Relaxed crystal structures

CuGaTeS (Cc), relaxed in HSE06:
{"group": "Cc", "cell": {"a": 8.082, "b": 8.086, "c": 6.849, "beta": 124.89}, "sites": [["Cu", "4a", 0, 0.1512, 0], ["Ga", "4a", 0.0421, 0.3909, 0.4999], ["Te", "4a", 0.1482, 0.1204, 0.7502], ["S", "4a", 0.15, 0.3786, 0.2498]]}

AgSbS (Pnma), relaxed in HSE06:
{"group": "Pnma", "cell": {"a": 12.542, "b": 4.231, "c": 6.204}, "sites": [["Ag", "4c", 0.1767, 0.25, 0.0329], ["Sb", "4c", 0.0126, 0.25, 0.3457], ["S", "4c", 0.3338, 0.25, 0.2993]]}

CuSbS (Pnma), relaxed in HSE06:
{"group": "Pnma", "cell": {"a": 11.973, "b": 4.031, "c": 5.692}, "sites": [["Cu", "4c", 0.1869, 0.25, 0.031], ["Sb", "4c", 0.0134, 0.25, 0.3267], ["S", "4c", 0.3219, 0.25, 0.3227]]}

Sb4Te2S (R-3m), relaxed in HSE06:
{"group": "R-3m", "cell": {"a": 4.168, "c": 43.809}, "sites": [["Sb", "6c", 0, 0, 0.1486], ["Sb", "6c", 0, 0, 0.2958], ["Te", "6c", 0, 0, 0.4103], ["S", "3a", 0, 0, 0]]}
